Relaxed structures from a DFT study of MoOI adsorbed on Si-terminated hexagonal MoSi2(10-11)

They can include metastable forms and reference structures, such as a clean host or a free molecule. Learned potentials proposed many of the starting structures, and made any amorphous part.

A slab (IMo19OSi42), relaxed in rev-vdW-DF2 with the first 27 atoms held:
63
Lattice="10.3614 0 0 -1.1248 10.3002 0 0 0 22.5" pbc="T T F"
Si 4.466 0.665 6
Si 9.451 2.389 6.018
Si 7.545 4.098 6
Si 2.169 5.822 6.018
Si 0.262 7.532 6
Si 5.248 9.255 6.018
Si 1.502 1.751 6.596
Si 4.58 5.184 6.596
Si 7.659 8.617 6.596
Si 7.383 1.099 7.139
Mo 5.476 2.832 7.148
Si 0.1 4.532 7.139
Mo 8.555 6.265 7.148
Si 3.179 7.965 7.139
Mo 1.273 9.699 7.148
Mo 9.818 0.487 7.717
Mo 2.536 3.92 7.717
Mo 5.614 7.354 7.717
Si 3.408 1.566 8.296
Mo 8.417 3.292 8.287
Si 6.487 4.999 8.296
Mo 1.134 6.726 8.287
Si -0.796 8.433 8.296
Mo 4.213 10.159 8.287
Si 0.491 2.657 8.839
Si 3.57 6.09 8.839
Si 6.649 9.524 8.839
Si 1.379 0.374 9.382
Si 6.367 2.121 9.442
Si 4.463 3.799 9.386
Si 9.451 5.543 9.428
Si 7.549 7.237 9.37
Si 2.15 8.951 9.421
Si 8.761 1.487 10.083
Si 1.509 4.923 10.077
Si 4.561 8.317 10.068
Si 4.223 0.794 10.539
Mo 2.377 2.556 10.504
Mo 5.434 5.963 10.474
Mo 8.455 9.428 10.517
Si 7.368 4.257 10.566
Si 0.057 7.705 10.593
Mo 6.651 0.2 11.213
Mo 9.831 3.632 11.153
Mo 2.518 7.056 11.201
Mo 8.348 6.474 11.602
Mo 1.019 9.907 11.622
Mo 5.32 3.08 11.69
Si 3.393 4.709 11.812
Si 6.456 8.112 11.833
Si 0.196 1.236 11.868
Si 0.395 5.893 12.253
Si 3.383 9.247 12.316
Si 7.893 2.77 12.455
Si 6.316 5.231 12.819
Si 4.595 6.892 12.827
Si 2.873 1.577 12.931
Si 1.492 3.489 12.853
Si 9.336 8.589 12.867
Si 8.725 0.025 13.024
Mo 6.361 1.166 13.386
O 4.454 2.018 13.378
I 4.121 9.553 15.079

A slab (IMo19OSi42), relaxed in rev-vdW-DF2 with the first 27 atoms held:
63
Lattice="10.3614 0 0 -1.1248 10.3002 0 0 0 22.5" pbc="T T F"
Si 4.466 0.665 6
Si 9.451 2.389 6.018
Si 7.545 4.098 6
Si 2.169 5.822 6.018
Si 0.262 7.532 6
Si 5.248 9.255 6.018
Si 1.502 1.751 6.596
Si 4.58 5.184 6.596
Si 7.659 8.617 6.596
Si 7.383 1.099 7.139
Mo 5.476 2.832 7.148
Si 0.1 4.532 7.139
Mo 8.555 6.265 7.148
Si 3.179 7.965 7.139
Mo 1.273 9.699 7.148
Mo 9.818 0.487 7.717
Mo 2.536 3.92 7.717
Mo 5.614 7.354 7.717
Si 3.408 1.566 8.296
Mo 8.417 3.292 8.287
Si 6.487 4.999 8.296
Mo 1.134 6.726 8.287
Si -0.796 8.433 8.296
Mo 4.213 10.159 8.287
Si 0.491 2.657 8.839
Si 3.57 6.09 8.839
Si 6.649 9.524 8.839
Si 1.384 0.365 9.386
Si 6.372 2.11 9.428
Si 4.47 3.804 9.37
Si 9.433 5.518 9.421
Si 7.537 7.241 9.382
Si 2.164 8.989 9.443
Si 8.791 1.489 10.077
Si 1.482 4.884 10.068
Si 4.557 8.354 10.084
Mo 2.355 2.53 10.474
Mo 5.376 5.995 10.517
Si 0.019 7.662 10.538
Mo 8.535 9.423 10.503
Si 4.289 0.824 10.566
Si 7.34 4.272 10.593
Mo 6.752 0.199 11.153
Mo 9.8 3.623 11.2
Mo 2.447 7.068 11.214
Mo 5.27 3.041 11.602
Mo 8.301 6.474 11.623
Mo 1.117 9.947 11.691
Si 0.314 1.276 11.811
Si 3.378 4.68 11.834
Si 6.353 8.103 11.869
Si 7.677 2.46 12.254
Si 0.305 5.813 12.314
Si 3.691 9.637 12.455
Si 3.238 1.798 12.82
Si 1.517 3.459 12.826
Si 8.775 0.057 12.852
Si 6.256 5.156 12.866
Si 9.032 8.445 12.93
Si 4.523 6.894 13.025
Mo 2.158 8.035 13.387
O 0.252 8.885 13.379
I 1.048 6.118 15.08

A slab (IMo19OSi42), relaxed in rev-vdW-DF2 with the first 27 atoms held:
63
Lattice="10.3614 0 0 -1.1248 10.3002 0 0 0 22.5" pbc="T T F"
Si 4.466 0.665 6
Si 9.451 2.389 6.018
Si 7.545 4.098 6
Si 2.169 5.822 6.018
Si 0.262 7.532 6
Si 5.248 9.255 6.018
Si 1.502 1.751 6.596
Si 4.58 5.184 6.596
Si 7.659 8.617 6.596
Si 7.383 1.099 7.139
Mo 5.476 2.832 7.148
Si 0.1 4.532 7.139
Mo 8.555 6.265 7.148
Si 3.179 7.965 7.139
Mo 1.273 9.699 7.148
Mo 9.818 0.487 7.717
Mo 2.536 3.92 7.717
Mo 5.614 7.354 7.717
Si 3.408 1.566 8.296
Mo 8.417 3.292 8.287
Si 6.487 4.999 8.296
Mo 1.134 6.726 8.287
Si -0.796 8.433 8.296
Mo 4.213 10.159 8.287
Si 0.491 2.657 8.839
Si 3.57 6.09 8.839
Si 6.649 9.524 8.839
Si 1.384 0.376 9.389
Si 6.376 2.097 9.423
Si 4.473 3.796 9.371
Si 9.443 5.544 9.429
Si 7.548 7.238 9.369
Si 2.15 8.976 9.416
Si 8.776 1.465 10.063
Si 1.469 4.912 10.071
Si 4.559 8.335 10.067
Si 4.312 0.801 10.536
Mo 2.34 2.551 10.547
Mo 5.401 5.98 10.518
Mo 8.511 9.411 10.466
Si 7.37 4.27 10.562
Si 0.074 7.683 10.602
Mo 2.498 7.064 11.101
Mo 6.731 0.158 11.19
Mo 9.77 3.599 11.171
Mo 5.3 3.016 11.595
Mo 8.341 6.502 11.61
Mo 1.067 9.918 11.631
Si 0.283 1.234 11.814
Si 3.426 4.697 11.79
Si 6.448 8.101 11.817
Si 7.686 2.398 12.219
Si 3.496 9.207 12.236
Si 0.361 5.868 12.353
Si 3.49 1.561 12.734
Si 1.368 3.573 12.719
Si 6.422 5.121 12.791
Si 9.394 8.582 12.822
Si 7.647 10.248 12.826
Si 4.388 6.802 12.891
Mo 2.284 5.67 13.832
O 1.854 3.828 14.311
I 1.742 7.718 15.433

A slab (IMo19OSi42), relaxed in rev-vdW-DF2 with the first 27 atoms held:
63
Lattice="10.3614 0 0 -1.1248 10.3002 0 0 0 22.5" pbc="T T F"
Si 4.466 0.665 6
Si 9.451 2.389 6.018
Si 7.545 4.098 6
Si 2.169 5.822 6.018
Si 0.262 7.532 6
Si 5.248 9.255 6.018
Si 1.502 1.751 6.596
Si 4.58 5.184 6.596
Si 7.659 8.617 6.596
Si 7.383 1.099 7.139
Mo 5.476 2.832 7.148
Si 0.1 4.532 7.139
Mo 8.555 6.265 7.148
Si 3.179 7.965 7.139
Mo 1.273 9.699 7.148
Mo 9.818 0.487 7.717
Mo 2.536 3.92 7.717
Mo 5.614 7.354 7.717
Si 3.408 1.566 8.296
Mo 8.417 3.292 8.287
Si 6.487 4.999 8.296
Mo 1.134 6.726 8.287
Si -0.796 8.433 8.296
Mo 4.213 10.159 8.287
Si 0.491 2.657 8.839
Si 3.57 6.09 8.839
Si 6.649 9.524 8.839
Si 1.408 0.354 9.375
Si 6.339 2.09 9.425
Si 4.463 3.801 9.373
Si 9.44 5.528 9.393
Si 7.554 7.249 9.376
Si 2.181 8.961 9.397
Si 8.729 1.473 10.069
Si 1.491 4.909 10.058
Si 4.596 8.334 10.053
Mo 2.334 2.546 10.501
Mo 5.417 5.976 10.486
Si 0.084 7.681 10.55
Si 4.274 0.82 10.639
Si 7.322 4.233 10.553
Mo 8.57 9.442 10.558
Mo 9.754 3.676 11.146
Mo 6.74 0.178 11.192
Mo 2.505 7.069 11.166
Si 0.296 1.398 11.623
Mo 5.238 3.04 11.618
Mo 8.317 6.418 11.594
Mo 1.092 9.858 11.646
Si 3.382 4.718 11.829
Si 6.412 8.078 11.855
Si 0.398 5.855 12.213
Si 3.567 9.177 12.185
Si 7.627 2.469 12.268
Si 1.395 3.518 12.822
Si 6.276 5.124 12.828
Si 8.546 0.094 12.935
Si 4.593 6.864 12.895
Si 9.17 8.216 12.917
Si 3.241 2.058 13.026
O 2.617 0.544 13.497
Mo 0.504 0.052 13.617
I 0.6 0.507 16.223

A slab (IMo19OSi42), relaxed in rev-vdW-DF2 with the first 27 atoms held:
63
Lattice="10.3614 0 0 -1.1248 10.3002 0 0 0 22.5" pbc="T T F"
Si 4.466 0.665 6
Si 9.451 2.389 6.018
Si 7.545 4.098 6
Si 2.169 5.822 6.018
Si 0.262 7.532 6
Si 5.248 9.255 6.018
Si 1.502 1.751 6.596
Si 4.58 5.184 6.596
Si 7.659 8.617 6.596
Si 7.383 1.099 7.139
Mo 5.476 2.832 7.148
Si 0.1 4.532 7.139
Mo 8.555 6.265 7.148
Si 3.179 7.965 7.139
Mo 1.273 9.699 7.148
Mo 9.818 0.487 7.717
Mo 2.536 3.92 7.717
Mo 5.614 7.354 7.717
Si 3.408 1.566 8.296
Mo 8.417 3.292 8.287
Si 6.487 4.999 8.296
Mo 1.134 6.726 8.287
Si -0.796 8.433 8.296
Mo 4.213 10.159 8.287
Si 0.491 2.657 8.839
Si 3.57 6.09 8.839
Si 6.649 9.524 8.839
Si 1.393 0.356 9.393
Si 6.348 2.11 9.406
Si 4.455 3.806 9.379
Si 9.446 5.562 9.41
Si 7.55 7.24 9.383
Si 2.169 8.946 9.414
Si 8.715 1.477 10.023
Si 4.568 8.325 10.048
Si 1.486 4.884 10.066
Mo 5.433 5.987 10.48
Mo 8.529 9.447 10.496
Si 4.274 0.79 10.579
Mo 2.313 2.476 10.611
Si 7.354 4.276 10.567
Si 0.085 7.683 10.604
Mo 6.694 0.183 11.126
Mo 9.743 3.684 11.085
Mo 2.524 6.994 11.177
Mo 5.314 3.058 11.591
Mo 8.346 6.509 11.634
Si 0.177 1.358 11.721
Mo 1.098 9.868 11.655
Si 6.382 8.112 11.847
Si 3.366 4.639 11.86
Si 7.711 2.392 12.226
Si 0.396 5.78 12.235
Si 3.522 9.168 12.208
Si 6.328 5.165 12.833
Si 8.616 0.043 12.851
Si 3.664 1.869 12.938
Si 1.317 3.414 12.919
Si 4.561 6.823 12.867
Si 8.999 8.534 12.943
O 0.092 9.24 13.435
Mo 1.573 1.077 13.686
I 1.016 0.9 16.263
